Relaxed structures: Fd-3m YRh2(110) on Im-3m Mo(110)

1 cell of YRh2(110) on 6 of Mo(110), with [1-10] along [1-1-1]; the film is strained by +3.1% and +3.1% in the plane and −2.9% along its normal. The learned potential PET-MAD placed the film on the substrate, for up to three pairs of terminations. DFT then relaxed up to 6 Å on each side of the interface, with the rest of the substrate held and the rest of the film rigid, and the same atoms of each slab alone.

The interface (36 Mo, 20 Rh and 10 Y atoms), relaxed in r2SCAN+rVV10:
66
Lattice="-5.4539 0 0 0 -7.713 0 0 0 38.4" pbc="T T F"
Mo -4.546 -6.425 7.215
Mo -1.819 -6.425 7.215
Mo -2.728 -3.854 7.215
Mo -0.001 -3.854 7.215
Mo -3.637 -1.283 7.215
Mo -0.91 -1.283 7.215
Mo -3.636 -5.142 9.335
Mo -0.909 -5.142 9.335
Mo -4.545 -2.571 9.335
Mo -1.818 -2.571 9.335
Mo -2.727 0 9.335
Mo 0 0 9.335
Mo -4.545 -6.428 11.561
Mo -1.818 -6.428 11.561
Mo -2.727 -3.857 11.561
Mo 0 -3.857 11.561
Mo -3.636 -1.286 11.561
Mo -0.909 -1.286 11.561
Mo -3.639 -5.145 13.788
Mo -0.907 -5.144 13.77
Mo -4.544 -2.568 13.771
Mo -1.813 -2.569 13.788
Mo -2.726 0.001 13.784
Mo 0 -0.001 13.783
Mo -4.552 -6.424 15.996
Mo -1.806 -6.435 16.017
Mo -5.453 -3.857 16.038
Mo -2.726 -3.86 15.963
Mo -3.644 -1.278 16.017
Mo -0.903 -1.293 15.995
Mo -3.548 -5.107 18.138
Mo -1.904 -2.606 18.137
Mo -5.452 0 18.218
Mo -2.723 0 18.202
Mo -0.9 -5.084 18.262
Mo -4.55 -2.629 18.258
Rh -4.383 -6.202 20.087
Rh -1.055 -1.52 20.085
Rh -2.712 -3.862 20.521
Rh -5.442 -3.858 20.896
Y -1.516 -6.551 21.045
Y -3.919 -1.173 21.041
Rh -4.044 -5.617 22.48
Rh -1.388 -2.097 22.48
Y -1.347 -4.774 23.701
Y -4.086 -2.939 23.705
Rh -5.444 0 23.665
Rh -2.717 0 23.659
Rh -4.08 -5.785 24.991
Rh -1.353 -1.927 24.992
Y -1.353 -6.776 26.277
Rh -5.446 -3.856 26.277
Rh -2.717 -3.856 26.276
Y -4.081 -0.934 26.278
Rh -4.079 -5.785 27.636
Rh -1.354 -1.931 27.634
Y -1.349 -4.755 28.74
Y -4.075 -2.954 28.738
Rh -2.712 -7.711 28.865
Rh -5.442 -0.005 28.862
Rh -4.08 -5.874 30.249
Rh -1.354 -1.845 30.248
Rh -5.439 -3.854 31.131
Rh -2.712 -3.865 31.131
Y -4.072 -1.076 31.248
Y -1.345 -6.632 31.251

The strained slab of Fd-3m YRh2(110) alone (20 Rh and 10 Y atoms), relaxed in r2SCAN+rVV10:
30
Lattice="-5.4539 0 0 0 -7.713 0 0 0 25.6" pbc="T T F"
Rh -4.073 -5.926 7.139
Rh -1.336 -1.783 7.14
Y -1.34 -6.676 8.08
Y -4.069 -1.039 8.082
Rh -5.433 -3.857 8.408
Rh -2.705 -3.858 8.408
Rh -4.068 -5.821 9.633
Rh -1.343 -1.894 9.633
Y -1.343 -4.803 10.817
Y -4.07 -2.913 10.819
Rh -5.433 -0.001 10.884
Rh -2.706 -0.001 10.884
Rh -4.07 -5.787 12.173
Rh -1.343 -1.928 12.174
Y -1.343 -6.777 13.459
Rh -5.435 -3.857 13.459
Rh -2.707 -3.857 13.458
Y -4.07 -0.935 13.46
Rh -4.069 -5.786 14.818
Rh -1.343 -1.933 14.815
Y -1.339 -4.756 15.922
Y -4.065 -2.956 15.92
Rh -5.431 -0.007 16.044
Rh -2.702 0 16.047
Rh -4.07 -5.875 17.43
Rh -1.343 -1.847 17.43
Rh -5.429 -3.856 18.313
Rh -2.702 -3.866 18.313
Y -1.335 -6.633 18.433
Y -4.062 -1.077 18.43

The interface (36 Mo, 20 Rh and 10 Y atoms), relaxed in r2SCAN+rVV10:
66
Lattice="-5.4539 0 0 0 -7.713 0 0 0 38.4" pbc="T T F"
Mo -4.546 -6.425 6.748
Mo -1.819 -6.425 6.748
Mo -2.728 -3.854 6.748
Mo -0.001 -3.854 6.748
Mo -3.637 -1.283 6.748
Mo -0.91 -1.283 6.748
Mo -3.636 -5.142 8.868
Mo -0.909 -5.142 8.868
Mo -4.545 -2.571 8.868
Mo -1.818 -2.571 8.868
Mo -2.727 0 8.868
Mo 0 0 8.868
Mo -4.545 -6.428 11.094
Mo -1.818 -6.428 11.094
Mo -2.727 -3.857 11.094
Mo 0 -3.857 11.094
Mo -3.636 -1.286 11.094
Mo -0.909 -1.286 11.094
Mo -2.735 -7.71 13.303
Mo -3.632 -5.147 13.318
Mo -0.913 -5.144 13.305
Mo -4.54 -2.573 13.317
Mo -1.819 -2.565 13.319
Mo -0.009 0.001 13.325
Mo -4.574 -6.456 15.531
Mo -5.451 -3.85 15.514
Mo -2.716 -3.862 15.523
Mo -0.916 -1.268 15.522
Mo -1.805 -6.44 15.594
Mo -3.66 -1.27 15.558
Mo -3.751 -5.193 17.63
Mo -2.734 -7.673 17.742
Mo -4.555 -2.526 17.691
Mo -1.752 -2.524 17.655
Mo -0.877 -5.194 17.768
Mo -0.025 -0.048 18
Rh -2.78 -3.973 19.495
Rh -4.26 -6.352 19.992
Rh -1.583 -6.405 20.037
Y -0.113 -3.525 20.429
Y -2.942 -1.324 20.398
Rh -0.19 -0.531 21.46
Rh -2.876 -4.722 21.812
Y -0.191 -5.565 22.896
Rh -4.266 -2.527 22.872
Rh -1.548 -2.532 22.871
Y -2.927 -7.335 22.981
Rh -2.917 -4.384 24.244
Rh -0.196 -0.615 24.16
Rh -4.281 -6.39 25.463
Rh -1.556 -6.39 25.465
Y -0.191 -3.468 25.465
Y -2.917 -1.597 25.465
Rh -2.916 -4.437 26.709
Rh -0.191 -0.603 26.837
Y -2.918 -7.349 28.001
Y -0.191 -5.469 27.986
Rh -4.303 -2.566 28.079
Rh -1.53 -2.567 28.079
Rh -2.916 -4.504 29.22
Rh -0.188 -0.704 29.484
Rh -4.268 -6.411 30.411
Rh -1.557 -6.407 30.409
Y -2.911 -1.625 30.56
Y -0.184 -3.773 30.739
Rh -2.902 -4.223 31.688

The strained slab of Fd-3m YRh2(110) alone (20 Rh and 10 Y atoms), relaxed in r2SCAN+rVV10:
30
Lattice="-5.4539 0 0 0 -7.713 0 0 0 25.6" pbc="T T F"
Rh -2.928 -4.198 6.553
Y -0.212 -3.752 7.509
Y -2.936 -1.616 7.691
Rh -4.292 -6.367 7.87
Rh -1.59 -6.364 7.871
Rh -0.215 -0.662 8.864
Rh -2.944 -4.449 9.044
Y -2.944 -7.341 10.227
Rh -4.318 -2.539 10.227
Rh -1.569 -2.539 10.227
Y -0.217 -5.47 10.255
Rh -2.943 -4.468 11.53
Rh -0.217 -0.611 11.51
Rh -4.307 -6.384 12.802
Rh -1.582 -6.383 12.803
Y -0.217 -3.461 12.803
Y -2.943 -1.591 12.803
Rh -2.942 -4.43 14.047
Rh -0.217 -0.596 14.176
Y -2.945 -7.342 15.34
Y -0.217 -5.463 15.324
Rh -4.329 -2.56 15.417
Rh -1.556 -2.56 15.418
Rh -2.942 -4.497 16.559
Rh -0.214 -0.697 16.822
Rh -4.295 -6.404 17.749
Rh -1.583 -6.4 17.748
Y -2.937 -1.619 17.898
Y -0.21 -3.766 18.077
Rh -2.928 -4.216 19.027

The interface (36 Mo, 20 Rh and 10 Y atoms), relaxed in r2SCAN+rVV10:
66
Lattice="-5.4539 0 0 0 -7.713 0 0 0 38.4" pbc="T T F"
Mo -4.546 -6.425 6.904
Mo -1.819 -6.425 6.904
Mo -2.728 -3.854 6.904
Mo -0.001 -3.854 6.904
Mo -3.637 -1.283 6.904
Mo -0.91 -1.283 6.904
Mo -3.636 -5.142 9.024
Mo -0.909 -5.142 9.024
Mo -4.545 -2.571 9.024
Mo -1.818 -2.571 9.024
Mo -2.727 0 9.024
Mo 0 0 9.024
Mo -4.545 -6.428 11.25
Mo -1.818 -6.428 11.25
Mo -2.727 -3.857 11.25
Mo 0 -3.857 11.25
Mo -3.636 -1.286 11.25
Mo -0.909 -1.286 11.25
Mo -2.737 -7.705 13.48
Mo -0.011 -7.71 13.463
Mo -0.899 -5.151 13.48
Mo -3.625 -5.146 13.463
Mo -4.545 -2.571 13.479
Mo -1.818 -2.572 13.468
Mo -1.817 -6.428 15.725
Mo -5.439 -3.871 15.67
Mo -2.692 -3.881 15.681
Mo -3.651 -1.273 15.67
Mo -0.945 -1.263 15.681
Mo -4.545 -6.428 15.759
Mo -4.545 -2.572 17.738
Mo -1.818 -2.573 17.787
Mo -0.048 -7.673 17.863
Mo -3.588 -5.185 17.863
Mo -0.834 -5.054 18.052
Mo -2.801 -0.091 18.051
Rh -4.543 -6.432 20.024
Rh -1.816 -6.431 20.008
Y -3.143 -3.592 20.354
Y -0.492 -1.559 20.354
Rh -0.436 -4.503 21.28
Rh -3.197 -0.647 21.279
Y -0.447 -7.298 22.726
Y -3.18 -5.566 22.727
Rh -4.543 -2.575 22.716
Rh -1.815 -2.575 22.711
Rh -0.451 -4.553 23.892
Rh -3.179 -0.597 23.891
Rh -4.543 -6.432 25.229
Rh -1.815 -6.432 25.228
Y -3.178 -3.51 25.229
Y -0.451 -1.639 25.229
Rh -0.451 -4.505 26.513
Rh -3.178 -0.647 26.513
Y -0.451 -7.39 27.843
Y -3.178 -5.476 27.841
Rh -4.541 -2.575 27.851
Rh -1.815 -2.577 27.85
Rh -0.451 -4.473 29.07
Rh -3.172 -0.689 29.075
Rh -4.544 -6.434 30.303
Rh -1.813 -6.435 30.304
Y -3.171 -3.651 30.62
Y -0.446 -1.505 30.619
Rh -0.442 -4.317 31.521
Rh -3.178 -0.807 31.526

The strained slab of Fd-3m YRh2(110) alone (20 Rh and 10 Y atoms), relaxed in r2SCAN+rVV10:
30
Lattice="-5.4539 0 0 0 -7.713 0 0 0 25.6" pbc="T T F"
Y -3.179 -3.679 7.139
Y -0.453 -1.473 7.138
Rh -4.544 -6.433 7.277
Rh -1.817 -6.434 7.277
Rh -0.454 -4.415 8.192
Rh -3.181 -0.739 8.192
Y -0.455 -7.317 9.644
Y -3.182 -5.55 9.645
Rh -4.545 -2.577 9.557
Rh -1.817 -2.577 9.556
Rh -0.454 -4.505 10.803
Rh -3.181 -0.649 10.802
Rh -4.546 -6.434 12.136
Rh -1.817 -6.434 12.135
Y -3.181 -3.512 12.136
Y -0.454 -1.641 12.136
Rh -0.454 -4.507 13.42
Rh -3.181 -0.648 13.42
Y -3.181 -5.478 14.749
Y -0.454 -7.392 14.751
Rh -4.544 -2.577 14.758
Rh -1.818 -2.578 14.758
Rh -0.453 -4.475 15.977
Rh -3.175 -0.691 15.982
Rh -4.547 -6.436 17.21
Rh -1.816 -6.437 17.211
Y -3.174 -3.652 17.527
Y -0.449 -1.506 17.526
Rh -0.445 -4.319 18.428
Rh -3.181 -0.808 18.433
